Relaxed structures from a DFT study of HI adsorbed on α-cristobalite SiO2(101) with 4.9 single silanols per nm²

They can include metastable forms and reference structures, such as a clean host or a free molecule. Learned potentials proposed many of the starting structures, and made any amorphous part.

A slab (H17IO64Si32), relaxed in r2SCAN+rVV10 with the first 40 atoms held:
114
Lattice="12.8567 0 0 -2.0524 12.6918 0 0 0 25" pbc="T T F"
H 7.08 2.814 5
H 3.353 5.987 5
H -0.375 9.16 5
H 8.755 12.333 5
H 1.73 0.184 5.474
H 10.859 3.357 5.474
H 7.132 6.53 5.474
H 3.405 9.703 5.474
O 5.86 1.102 6.332
O 2.133 4.275 6.332
O 11.262 7.448 6.332
O 7.535 10.621 6.332
Si 6.589 2.542 6.355
Si 2.862 5.715 6.355
Si -0.866 8.888 6.355
Si 8.264 12.061 6.355
Si 2.254 0.294 6.843
O 9.267 0.518 6.773
Si 11.383 3.467 6.843
O 5.539 3.691 6.773
Si 7.656 6.64 6.843
O 1.812 6.864 6.773
Si 3.929 9.813 6.843
O 10.941 10.037 6.773
O 0 2.816 6.898
O 9.129 5.989 6.898
O 5.402 9.162 6.898
O 1.675 12.335 6.898
Si 5.232 0.017 7.345
O 2.383 1.84 7.29
Si 1.505 3.19 7.345
O 11.512 5.013 7.29
Si 10.634 6.363 7.345
O 7.785 8.186 7.29
Si 6.907 9.536 7.345
O 4.058 11.358 7.29
O 7.806 2.577 7.414
O 4.078 5.75 7.414
O 0.351 8.923 7.414
O 9.48 12.096 7.414
Si 1.653 8.066 7.85
Si 9.105 1.719 7.853
O 10.408 2.674 7.865
Si 5.374 4.891 7.851
O 6.681 5.842 7.865
O 2.953 9.024 7.862
Si 10.78 11.236 7.851
O -0.777 12.195 7.863
O 5.264 0.668 8.818
O 1.495 3.832 8.827
O 10.661 6.982 8.835
O 6.934 10.181 8.822
O 5.144 4.318 9.343
O 1.483 7.495 9.348
O 10.595 10.644 9.342
O 8.919 1.147 9.355
O 5.523 8.49 10.24
O 1.732 11.706 10.209
Si 4.582 0.422 10.253
O 0.053 2.211 10.301
Si 0.85 3.626 10.289
O 9.184 5.36 10.283
Si 10.003 6.759 10.287
Si 6.276 9.924 10.267
O 3.569 1.631 10.586
O -0.148 4.84 10.648
O 8.998 7.984 10.601
O 5.24 11.116 10.605
Si 9.377 1.345 10.896
Si 5.652 4.5 10.868
Si 1.973 7.731 10.875
Si 11.08 10.867 10.872
O 7.121 3.853 11.031
O 3.438 7.109 11.128
O -0.304 10.263 11.123
O 10.851 0.737 11.152
O 2.1 9.303 11.227
O -1.663 12.444 11.206
O 9.491 2.909 11.292
O 5.798 6.059 11.263
O 5.739 0.42 11.384
Si 12.4 1.11 11.37
O 2.038 3.629 11.383
Si 8.641 4.281 11.361
O 11.152 6.773 11.423
Si 4.99 7.453 11.377
O 7.439 9.964 11.392
Si 1.24 10.66 11.353
Si 3.337 2.742 11.744
Si 8.762 9.104 11.749
Si 5.002 12.245 11.745
O 8.327 0.549 11.833
O 4.623 3.719 11.844
Si -0.343 5.974 11.801
O 0.91 6.989 11.829
O 10.03 10.104 11.837
O 8.827 4.993 12.815
O 5.223 8.134 12.838
O 1.459 11.355 12.812
O -0.257 1.698 12.887
O 2.961 2.004 13.146
H 0.646 1.899 13.178
H 6.129 8.095 13.177
O 8.412 8.384 13.167
H 2.357 11.303 13.167
O 4.645 11.532 13.165
H 3.298 1.112 13.287
O -0.434 5.341 13.283
H 5.036 10.672 13.347
H 8.858 7.554 13.366
H 8.94 4.398 13.571
H 11.622 4.882 13.552
H 11.361 2.187 14.022
I 10.236 2.669 15.141

A slab (H17IO64Si32), relaxed in r2SCAN+rVV10 with the first 40 atoms held:
114
Lattice="12.8567 0 0 -2.0524 12.6918 0 0 0 25" pbc="T T F"
H 7.08 2.814 5
H 3.353 5.987 5
H -0.375 9.16 5
H 8.755 12.333 5
H 1.73 0.184 5.474
H 10.859 3.357 5.474
H 7.132 6.53 5.474
H 3.405 9.703 5.474
O 5.86 1.102 6.332
O 2.133 4.275 6.332
O 11.262 7.448 6.332
O 7.535 10.621 6.332
Si 6.589 2.542 6.355
Si 2.862 5.715 6.355
Si -0.866 8.888 6.355
Si 8.264 12.061 6.355
Si 2.254 0.294 6.843
O 9.267 0.518 6.773
Si 11.383 3.467 6.843
O 5.539 3.691 6.773
Si 7.656 6.64 6.843
O 1.812 6.864 6.773
Si 3.929 9.813 6.843
O 10.941 10.037 6.773
O 0 2.816 6.898
O 9.129 5.989 6.898
O 5.402 9.162 6.898
O 1.675 12.335 6.898
Si 5.232 0.017 7.345
O 2.383 1.84 7.29
Si 1.505 3.19 7.345
O 11.512 5.013 7.29
Si 10.634 6.363 7.345
O 7.785 8.186 7.29
Si 6.907 9.536 7.345
O 4.058 11.358 7.29
O 7.806 2.577 7.414
O 4.078 5.75 7.414
O 0.351 8.923 7.414
O 9.48 12.096 7.414
Si 9.109 1.721 7.848
O 10.408 2.678 7.863
Si 5.378 4.891 7.851
O 6.679 5.848 7.863
Si 1.65 8.064 7.853
O 2.952 9.021 7.863
Si 10.78 11.237 7.853
O -0.776 12.194 7.864
O 5.247 0.657 8.824
O 1.517 3.832 8.824
O 10.665 7.016 8.816
O 6.896 10.172 8.832
O 5.192 4.298 9.342
O 1.457 7.486 9.349
O 8.945 1.15 9.351
O 10.586 10.662 9.351
O 9.157 5.394 10.216
Si 9.968 6.795 10.247
O 1.715 11.709 10.249
Si 4.562 0.428 10.262
O 0.047 2.196 10.257
Si 0.842 3.61 10.266
O 5.435 8.569 10.312
Si 6.24 9.973 10.293
O 3.553 1.649 10.582
O -0.17 4.823 10.594
O 8.967 8.02 10.558
O 5.261 11.211 10.636
Si 9.398 1.412 10.882
Si 5.658 4.537 10.876
Si 1.927 7.705 10.885
Si 11.056 10.878 10.887
O 7.13 3.932 11.144
O 3.389 7.082 11.14
O -0.331 10.27 11.139
O 10.851 0.782 11.208
O 9.53 2.984 11.217
O 5.776 6.109 11.205
O 2.05 9.275 11.241
O -1.688 12.449 11.243
O 5.712 0.451 11.397
Si 12.415 1.144 11.395
O 2.002 3.627 11.394
Si 8.671 4.344 11.358
O 11.117 6.798 11.386
Si 4.931 7.473 11.404
O 7.422 9.988 11.401
Si 1.217 10.649 11.378
Si 3.329 2.766 11.737
Si -0.411 5.946 11.741
Si 8.733 9.105 11.742
O 8.324 0.671 11.835
O 4.601 3.761 11.826
O 0.858 6.942 11.832
O 10.002 10.107 11.842
Si 5.014 12.344 11.773
O 8.91 5.029 12.819
O 1.442 11.314 12.848
O -0.191 1.795 12.865
O 5.12 8.051 12.904
O 8.401 8.332 13.133
H 0.721 1.767 13.189
O 2.976 2.041 13.152
H 9.816 4.986 13.156
O -0.774 5.23 13.158
H 8.713 7.424 13.229
H 6.025 8.168 13.218
H 2.314 11.192 13.242
O 4.704 11.704 13.229
H 3.418 1.211 13.356
H -0.323 4.41 13.382
H 8.308 12.471 13.372
H 5.448 11.433 13.781
I 8.059 11.772 14.809

A slab (H17IO64Si32), relaxed in r2SCAN+rVV10 with the first 40 atoms held:
114
Lattice="12.8567 0 0 -2.0524 12.6918 0 0 0 25" pbc="T T F"
H 7.08 2.814 5
H 3.353 5.987 5
H -0.375 9.16 5
H 8.755 12.333 5
H 1.73 0.184 5.474
H 10.859 3.357 5.474
H 7.132 6.53 5.474
H 3.405 9.703 5.474
O 5.86 1.102 6.332
O 2.133 4.275 6.332
O 11.262 7.448 6.332
O 7.535 10.621 6.332
Si 6.589 2.542 6.355
Si 2.862 5.715 6.355
Si -0.866 8.888 6.355
Si 8.264 12.061 6.355
Si 2.254 0.294 6.843
O 9.267 0.518 6.773
Si 11.383 3.467 6.843
O 5.539 3.691 6.773
Si 7.656 6.64 6.843
O 1.812 6.864 6.773
Si 3.929 9.813 6.843
O 10.941 10.037 6.773
O 0 2.816 6.898
O 9.129 5.989 6.898
O 5.402 9.162 6.898
O 1.675 12.335 6.898
Si 5.232 0.017 7.345
O 2.383 1.84 7.29
Si 1.505 3.19 7.345
O 11.512 5.013 7.29
Si 10.634 6.363 7.345
O 7.785 8.186 7.29
Si 6.907 9.536 7.345
O 4.058 11.358 7.29
O 7.806 2.577 7.414
O 4.078 5.75 7.414
O 0.351 8.923 7.414
O 9.48 12.096 7.414
Si 1.654 8.067 7.848
Si 9.106 1.719 7.855
O 10.408 2.674 7.864
Si 5.374 4.891 7.85
O 6.68 5.843 7.865
O 2.953 9.024 7.862
Si 10.78 11.236 7.851
O -0.777 12.195 7.863
O 5.258 0.669 8.819
O 1.505 3.825 8.83
O 10.66 6.984 8.834
O 6.93 10.18 8.824
O 5.138 4.317 9.34
O 1.485 7.493 9.347
O 10.596 10.64 9.342
O 8.925 1.156 9.36
O 5.504 8.505 10.247
O 1.716 11.717 10.215
Si 4.573 0.429 10.253
O 0.044 2.217 10.302
Si 0.845 3.627 10.286
O 9.169 5.363 10.27
Si 9.99 6.758 10.281
Si 6.269 9.933 10.27
O 3.562 1.643 10.585
O -0.14 4.855 10.627
O 8.989 7.99 10.589
O 5.241 11.132 10.606
Si 9.376 1.364 10.904
Si 5.65 4.507 10.864
Si 1.97 7.737 10.873
Si 11.072 10.868 10.873
O 7.115 3.86 11.027
O 3.431 7.112 11.144
O -0.312 10.267 11.137
O 10.847 0.753 11.169
O 5.794 6.068 11.25
O 2.094 9.309 11.218
O -1.673 12.445 11.198
O 9.488 2.927 11.298
O 5.727 0.428 11.386
Si 12.399 1.117 11.381
O 2.022 3.635 11.399
Si 8.633 4.296 11.369
O 11.138 6.776 11.419
Si 4.985 7.46 11.38
O 7.431 9.964 11.396
Si 1.233 10.666 11.357
Si 3.333 2.753 11.742
Si 8.754 9.099 11.746
Si 4.998 12.261 11.745
O 8.318 0.568 11.834
O 4.613 3.736 11.842
Si -0.358 5.982 11.78
O 0.902 6.996 11.828
O 10.02 10.104 11.836
O 8.781 5.025 12.813
O 5.226 8.125 12.848
O 1.466 11.348 12.82
O -0.227 1.697 12.892
H 0.689 1.807 13.184
O 2.962 2.019 13.15
O -0.594 5.322 13.239
H 6.135 8.09 13.176
O 8.411 8.363 13.157
H 2.371 11.3 13.159
O 4.634 11.55 13.165
H 3.339 1.147 13.312
H 8.823 7.508 13.323
H 5.063 10.714 13.373
H 9.118 4.487 13.545
H 0.171 5.015 13.729
H 11.248 2.199 14.088
I 10.011 2.506 15.119

A slab (H17IO64Si32), relaxed in r2SCAN+rVV10 with the first 40 atoms held:
114
Lattice="12.8567 0 0 -2.0524 12.6918 0 0 0 25" pbc="T T F"
H 7.08 2.814 5
H 3.353 5.987 5
H -0.375 9.16 5
H 8.755 12.333 5
H 1.73 0.184 5.474
H 10.859 3.357 5.474
H 7.132 6.53 5.474
H 3.405 9.703 5.474
O 5.86 1.102 6.332
O 2.133 4.275 6.332
O 11.262 7.448 6.332
O 7.535 10.621 6.332
Si 6.589 2.542 6.355
Si 2.862 5.715 6.355
Si -0.866 8.888 6.355
Si 8.264 12.061 6.355
Si 2.254 0.294 6.843
O 9.267 0.518 6.773
Si 11.383 3.467 6.843
O 5.539 3.691 6.773
Si 7.656 6.64 6.843
O 1.812 6.864 6.773
Si 3.929 9.813 6.843
O 10.941 10.037 6.773
O 0 2.816 6.898
O 9.129 5.989 6.898
O 5.402 9.162 6.898
O 1.675 12.335 6.898
Si 5.232 0.017 7.345
O 2.383 1.84 7.29
Si 1.505 3.19 7.345
O 11.512 5.013 7.29
Si 10.634 6.363 7.345
O 7.785 8.186 7.29
Si 6.907 9.536 7.345
O 4.058 11.358 7.29
O 7.806 2.577 7.414
O 4.078 5.75 7.414
O 0.351 8.923 7.414
O 9.48 12.096 7.414
Si 1.652 8.066 7.849
Si 9.105 1.718 7.853
O 10.407 2.674 7.864
Si 5.378 4.892 7.852
O 6.679 5.849 7.863
O 2.953 9.022 7.863
Si 10.78 11.237 7.852
O -0.776 12.194 7.863
O 5.254 0.668 8.82
O 1.498 3.827 8.829
O 10.653 7.005 8.823
O 6.925 10.175 8.825
O 8.91 1.139 9.348
O 1.471 7.495 9.35
O 10.598 10.643 9.343
O 5.191 4.319 9.351
O 9.19 5.352 10.245
O 1.724 11.711 10.223
Si 4.572 0.43 10.256
O 0.04 2.209 10.297
Si 0.842 3.615 10.287
Si 9.975 6.768 10.263
O 5.471 8.525 10.26
Si 6.255 9.942 10.269
O 3.557 1.637 10.594
O -0.141 4.848 10.636
O 8.961 7.983 10.588
O 5.239 11.153 10.597
Si 9.387 1.351 10.883
Si 5.668 4.528 10.886
Si 1.948 7.733 10.878
Si 11.068 10.874 10.877
O 10.85 0.725 11.13
O 7.14 3.92 11.133
O -0.317 10.268 11.144
O 9.515 2.919 11.246
O 3.406 7.106 11.152
O 2.079 9.302 11.234
O -1.67 12.446 11.213
O 5.781 6.095 11.26
O 5.728 0.44 11.388
Si 12.391 1.118 11.394
O 2.024 3.626 11.392
Si 8.687 4.297 11.376
O 11.127 6.794 11.397
Si 4.957 7.474 11.389
O 7.415 9.967 11.398
Si 1.227 10.667 11.365
Si 3.339 2.758 11.745
Si 8.74 9.102 11.742
Si 5.002 12.277 11.742
O 8.323 0.582 11.832
O 4.621 3.739 11.831
Si -0.383 5.982 11.771
O 0.881 6.992 11.841
O 10.013 10.097 11.828
O 8.914 4.966 12.844
O 1.464 11.348 12.828
O -0.278 1.711 12.89
O 5.178 8.139 12.863
H 0.628 1.795 13.213
O 3.008 2.037 13.171
H 9.797 4.866 13.221
O -0.712 5.339 13.224
H 6.083 8.097 13.202
O 8.393 8.379 13.159
H 2.376 11.322 13.151
O 4.642 11.559 13.16
H 3.349 1.145 13.305
H 8.815 7.534 13.345
H 5.07 10.72 13.358
H 0.013 4.95 13.726
H 2.459 6.801 14.507
I 2.689 5.219 14.738
